Relaxed structures from a DFT study of H2O2 adsorbed on amorphous InGaZnO4 with 6.9 OH per nm²

They can include metastable forms and reference structures, such as a clean host or a free molecule. Learned potentials proposed many of the starting structures, and made any amorphous part.

A slab (Ga12H16In12O57Zn12), relaxed in r2SCAN+rVV10 with the first 49 atoms held:
109
Lattice="10.829 0 0 0.3179 10.7511 0 0 0 29" pbc="T T F"
H 6.159 1.301 5.038
H 9.985 6.903 5
O 6.706 1.677 5.732
H 1.831 8.44 5.737
O 10.09 6.826 5.95
H 6.772 5.285 6.134
O 8.868 9.608 6.05
O 2.513 8.651 6.381
H 3.297 10.146 6.561
Zn 3.717 7.121 6.902
Zn 6.086 3.032 7.03
O 6.423 4.947 6.963
O 2.601 5.678 7.016
In 7.698 0.346 7.124
Zn 0.766 6.134 7.088
Ga 9.493 8.29 7.071
O 3.888 10.652 7.162
O 5.386 7.717 7.442
O 4.489 2.702 8.114
O 0.259 7.92 8.051
O 1.716 3.176 8.243
Zn 1.709 9.127 8.236
Ga 4.83 9.322 8.173
O 7.258 2.042 8.269
In 2.622 1.39 8.402
H 9.552 5.044 8.396
O 10.501 5.272 8.447
O 8.415 7.617 8.45
O 6.345 10.305 8.376
In 3.377 4.463 8.578
In 6.727 6.307 8.645
O 9.246 10.389 8.787
O 0.994 0.127 8.881
O 3.435 8.629 9.243
In 5.629 1.426 9.6
O 8.09 4.944 9.619
O 4.987 5.459 9.582
Ga 10.218 0.599 9.681
O 9.913 2.411 9.734
Zn 8.079 2.971 9.749
In 10.23 7.105 9.838
In 7.68 9.351 9.783
In 0.573 3.853 9.89
O 3.678 0.929 10.12
O 2.184 5.177 10.183
Zn 4.381 7.154 10.381
O 6.287 7.765 10.385
O 6.467 2.804 10.964
Zn 2.419 8.977 10.968
O 0.577 8.494 10.88
O 6.591 0.084 10.968
O 1.552 2.375 11.115
O 10.395 5.532 11.213
Zn 5.658 4.555 11.291
Ga 8.668 4.977 11.437
O 8.778 8.314 11.407
O 9.964 0.338 11.514
Ga 2.907 1.208 11.877
O 3.313 7.293 11.922
Ga 7.136 7.554 12.102
Ga 10.275 9.33 12.062
O 8.909 3.292 12.19
O 7.169 5.717 12.219
In 2.254 5.418 12.264
O 3.069 10.108 12.32
In 10.751 2.17 12.416
In 6.487 1.263 12.598
O 4.247 4.609 12.673
O 4.436 1.722 12.892
Zn 4.101 8.612 13.154
O 6.006 8.555 13.165
O 1.606 1.318 13.436
O 0.956 4.054 13.52
H 4.517 5.874 13.764
O 1.249 6.608 13.776
O 10.802 9.623 13.801
Ga 4.733 3.29 13.888
O 7.443 0.044 14.029
O 6.612 2.9 14.034
Ga 8.402 3.312 13.991
H 1.83 7.266 14.221
Zn 1.877 10.288 14.166
O 8.382 7.859 14.261
O 9.764 2.1 14.442
O 9.11 4.89 14.549
Ga 7.095 9.171 14.524
Zn 9.235 0.303 14.72
Ga 0.203 5.336 14.734
O 4.548 6.242 14.69
O 2.847 8.662 14.69
In 1.415 2.516 15.095
Zn 10.306 8.398 15.176
O 3.518 2.987 15.304
O 5.083 5.058 15.345
Ga 8.488 6.397 15.389
H 3.224 8.579 15.57
H 5.921 5.448 15.785
H 3.642 3.737 15.902
O 10.273 6.677 15.916
O 1.313 0.62 15.998
O 0.914 4.262 16.18
O 6.51 8.985 16.238
O 9.853 9.969 16.317
H 0.552 0.361 16.534
O 7.056 6.196 16.473
H 6.686 7.084 16.638
H 6.072 9.756 16.606
H 9.106 9.839 16.91
H 0.432 4.331 17.008

A slab (Ga12H16In12O57Zn12), relaxed in r2SCAN+rVV10 with the first 49 atoms held:
109
Lattice="10.829 0 0 0.3179 10.7511 0 0 0 29" pbc="T T F"
H 6.159 1.301 5.038
H 9.985 6.903 5
O 6.706 1.677 5.732
H 1.831 8.44 5.737
O 10.09 6.826 5.95
H 6.772 5.285 6.134
O 8.868 9.608 6.05
O 2.513 8.651 6.381
H 3.297 10.146 6.561
Zn 3.717 7.121 6.902
Zn 6.086 3.032 7.03
O 6.423 4.947 6.963
O 2.601 5.678 7.016
In 7.698 0.346 7.124
Zn 0.766 6.134 7.088
Ga 9.493 8.29 7.071
O 3.888 10.652 7.162
O 5.386 7.717 7.442
O 4.489 2.702 8.114
O 0.259 7.92 8.051
O 1.716 3.176 8.243
Zn 1.709 9.127 8.236
Ga 4.83 9.322 8.173
O 7.258 2.042 8.269
In 2.622 1.39 8.402
H 9.552 5.044 8.396
O 10.501 5.272 8.447
O 8.415 7.617 8.45
O 6.345 10.305 8.376
In 3.377 4.463 8.578
In 6.727 6.307 8.645
O 9.246 10.389 8.787
O 0.994 0.127 8.881
O 3.435 8.629 9.243
In 5.629 1.426 9.6
O 8.09 4.944 9.619
O 4.987 5.459 9.582
Ga 10.218 0.599 9.681
O 9.913 2.411 9.734
Zn 8.079 2.971 9.749
In 10.23 7.105 9.838
In 7.68 9.351 9.783
In 0.573 3.853 9.89
O 3.678 0.929 10.12
O 2.184 5.177 10.183
Zn 4.381 7.154 10.381
O 6.287 7.765 10.385
O 6.467 2.804 10.964
Zn 2.419 8.977 10.968
O 0.577 8.493 10.88
O 6.593 0.085 10.969
O 1.552 2.376 11.116
O 10.395 5.533 11.213
Zn 5.657 4.555 11.29
Ga 8.668 4.977 11.437
O 8.778 8.314 11.408
O 9.964 0.338 11.514
Ga 2.906 1.208 11.877
O 3.312 7.293 11.921
Ga 7.135 7.553 12.101
Ga 10.275 9.33 12.063
O 8.909 3.293 12.191
O 7.17 5.717 12.219
In 2.253 5.418 12.265
O 3.068 10.108 12.32
In 10.751 2.17 12.417
In 6.486 1.262 12.6
O 4.247 4.61 12.673
O 4.435 1.722 12.892
Zn 4.1 8.611 13.155
O 6.005 8.556 13.159
O 1.605 1.317 13.437
O 0.954 4.054 13.52
H 4.517 5.873 13.762
O 1.249 6.607 13.778
O 10.8 9.623 13.802
Ga 4.733 3.29 13.888
O 7.436 0.044 14.038
O 6.611 2.9 14.033
Ga 8.401 3.313 13.992
H 1.83 7.265 14.223
Zn 1.877 10.288 14.168
O 8.379 7.863 14.27
O 9.761 2.098 14.442
Ga 7.085 9.17 14.525
O 9.108 4.89 14.552
Zn 9.231 0.301 14.72
Ga 0.202 5.335 14.735
O 4.549 6.243 14.688
O 2.848 8.663 14.691
In 1.418 2.515 15.095
Zn 10.306 8.397 15.178
O 3.519 2.987 15.304
O 5.083 5.058 15.343
Ga 8.486 6.397 15.393
H 3.233 8.582 15.568
H 5.92 5.447 15.784
H 3.642 3.739 15.902
O 10.273 6.677 15.918
O 1.317 0.62 15.999
O 0.916 4.262 16.18
O 6.461 8.974 16.224
O 9.867 9.973 16.32
H 0.551 0.359 16.527
O 7.052 6.197 16.474
H 6.677 7.083 16.635
H 6.052 9.757 16.601
H 9.137 9.851 16.934
H 0.436 4.33 17.009

A slab (Ga12H16In12O57Zn12), relaxed in r2SCAN+rVV10 with the first 49 atoms held:
109
Lattice="10.829 0 0 0.3179 10.7511 0 0 0 29" pbc="T T F"
H 6.159 1.301 5.038
H 9.985 6.903 5
O 6.706 1.677 5.732
H 1.831 8.44 5.737
O 10.09 6.826 5.95
H 6.772 5.285 6.134
O 8.868 9.608 6.05
O 2.513 8.651 6.381
H 3.297 10.146 6.561
Zn 3.717 7.121 6.902
Zn 6.086 3.032 7.03
O 6.423 4.947 6.963
O 2.601 5.678 7.016
In 7.698 0.346 7.124
Zn 0.766 6.134 7.088
Ga 9.493 8.29 7.071
O 3.888 10.652 7.162
O 5.386 7.717 7.442
O 4.489 2.702 8.114
O 0.259 7.92 8.051
O 1.716 3.176 8.243
Zn 1.709 9.127 8.236
Ga 4.83 9.322 8.173
O 7.258 2.042 8.269
In 2.622 1.39 8.402
H 9.552 5.044 8.396
O 10.501 5.272 8.447
O 8.415 7.617 8.45
O 6.345 10.305 8.376
In 3.377 4.463 8.578
In 6.727 6.307 8.645
O 9.246 10.389 8.787
O 0.994 0.127 8.881
O 3.435 8.629 9.243
In 5.629 1.426 9.6
O 8.09 4.944 9.619
O 4.987 5.459 9.582
Ga 10.218 0.599 9.681
O 9.913 2.411 9.734
Zn 8.079 2.971 9.749
In 10.23 7.105 9.838
In 7.68 9.351 9.783
In 0.573 3.853 9.89
O 3.678 0.929 10.12
O 2.184 5.177 10.183
Zn 4.381 7.154 10.381
O 6.287 7.765 10.385
O 6.467 2.804 10.964
Zn 2.419 8.977 10.968
O 0.563 8.496 10.895
O 6.596 0.081 10.97
O 1.537 2.35 11.097
O 10.385 5.52 11.205
Zn 5.684 4.584 11.286
O 9.963 0.334 11.521
Ga 8.675 4.941 11.473
O 8.764 8.319 11.477
Ga 2.901 1.188 11.863
O 3.317 7.323 11.906
Ga 7.105 7.54 12.062
Ga 10.287 9.335 12.107
O 7.178 5.719 12.214
O 8.871 3.269 12.273
In 2.324 5.436 12.272
O 3.067 10.101 12.315
In 10.751 2.176 12.42
In 6.598 1.302 12.573
O 4.274 4.611 12.651
O 4.478 1.639 12.856
Zn 4.125 8.624 13.148
O 6.038 8.46 13.215
O 1.651 1.333 13.428
O 1.008 4.092 13.5
Ga 4.713 3.227 13.738
O 1.37 6.63 13.82
O 10.81 9.616 13.855
O 7.468 0.073 14.048
O 6.598 2.938 14.035
Ga 8.465 3.368 14.154
Zn 1.92 10.296 14.186
H 1.904 7.307 14.287
O 9.863 2.118 14.435
O 9.18 5.052 14.403
Ga 6.953 9.277 14.602
Ga 0.26 5.395 14.713
O 2.958 8.706 14.743
Zn 9.254 0.342 14.758
O 8.313 8.061 14.819
In 1.453 2.552 15.069
O 3.608 3.163 15.253
Zn 10.299 8.492 15.354
Ga 8.562 6.401 15.516
H 3.515 8.868 15.517
H 6.703 2.185 15.653
H 3.649 3.95 15.806
O 5.71 9.406 15.921
O 1.457 0.677 16.003
O 10.364 6.701 15.963
O 0.967 4.294 16.157
O 8.11 3.235 16.302
O 10.061 10.152 16.407
H 5.713 10.258 16.367
H 0.676 0.417 16.514
O 7.172 2.15 16.525
H 7.612 4.053 16.594
O 7.294 5.65 16.576
H 0.464 4.337 16.976
H 6.724 6.261 17.05
H 9.412 10.147 17.114

A slab (Ga12H16In12O57Zn12), relaxed in r2SCAN+rVV10 with the first 49 atoms held:
109
Lattice="10.829 0 0 0.3179 10.7511 0 0 0 29" pbc="T T F"
H 6.159 1.301 5.038
H 9.985 6.903 5
O 6.706 1.677 5.732
H 1.831 8.44 5.737
O 10.09 6.826 5.95
H 6.772 5.285 6.134
O 8.868 9.608 6.05
O 2.513 8.651 6.381
H 3.297 10.146 6.561
Zn 3.717 7.121 6.902
Zn 6.086 3.032 7.03
O 6.423 4.947 6.963
O 2.601 5.678 7.016
In 7.698 0.346 7.124
Zn 0.766 6.134 7.088
Ga 9.493 8.29 7.071
O 3.888 10.652 7.162
O 5.386 7.717 7.442
O 4.489 2.702 8.114
O 0.259 7.92 8.051
O 1.716 3.176 8.243
Zn 1.709 9.127 8.236
Ga 4.83 9.322 8.173
O 7.258 2.042 8.269
In 2.622 1.39 8.402
H 9.552 5.044 8.396
O 10.501 5.272 8.447
O 8.415 7.617 8.45
O 6.345 10.305 8.376
In 3.377 4.463 8.578
In 6.727 6.307 8.645
O 9.246 10.389 8.787
O 0.994 0.127 8.881
O 3.435 8.629 9.243
In 5.629 1.426 9.6
O 8.09 4.944 9.619
O 4.987 5.459 9.582
Ga 10.218 0.599 9.681
O 9.913 2.411 9.734
Zn 8.079 2.971 9.749
In 10.23 7.105 9.838
In 7.68 9.351 9.783
In 0.573 3.853 9.89
O 3.678 0.929 10.12
O 2.184 5.177 10.183
Zn 4.381 7.154 10.381
O 6.287 7.765 10.385
O 6.467 2.804 10.964
Zn 2.419 8.977 10.968
O 0.571 8.505 10.883
O 6.566 0.077 10.96
O 1.542 2.353 11.123
O 10.395 5.519 11.209
Zn 5.693 4.605 11.273
Ga 8.673 4.966 11.444
O 8.784 8.322 11.386
O 9.967 0.347 11.518
Ga 2.885 1.197 11.846
O 3.287 7.321 11.904
Ga 10.259 9.336 12.068
O 8.886 3.253 12.178
O 7.175 5.714 12.201
Ga 7.165 7.563 12.163
In 2.291 5.438 12.265
O 3.037 10.119 12.325
In 10.747 2.169 12.44
In 6.595 1.292 12.557
O 4.25 4.591 12.615
O 4.444 1.636 12.936
O 5.944 8.508 13.184
Zn 4.054 8.594 13.194
O 1.623 1.334 13.479
O 0.947 4.055 13.5
Ga 4.761 3.285 13.756
O 1.245 6.585 13.765
O 10.801 9.635 13.807
O 7.495 0.031 13.935
O 6.599 2.934 14.017
Ga 8.402 3.32 13.993
H 4.424 0.576 14.142
O 8.293 7.869 14.128
Zn 1.87 10.26 14.085
H 1.765 7.285 14.229
O 9.089 4.931 14.424
O 9.76 2.112 14.463
Ga 7.004 9.234 14.518
Ga 10.968 5.366 14.689
O 2.72 8.581 14.704
O 4.815 10.516 14.745
Zn 9.216 0.323 14.768
In 1.507 2.623 15.067
O 3.614 3.254 15.237
Zn 10.197 8.418 15.16
Ga 8.366 6.403 15.287
H 3.134 8.645 15.57
O 10.165 6.687 15.849
H 3.78 3.928 15.903
O 4.363 0.277 16.098
O 1.659 0.745 16.057
H 3.381 0.398 16.178
O 0.891 4.317 16.154
O 6.924 6.07 16.281
O 6.799 9.033 16.313
O 9.715 9.941 16.32
H 6.591 6.936 16.563
H 6.136 9.654 16.642
H 8.862 9.77 16.745
H 1.067 0.516 16.783
H 0.388 4.356 16.973
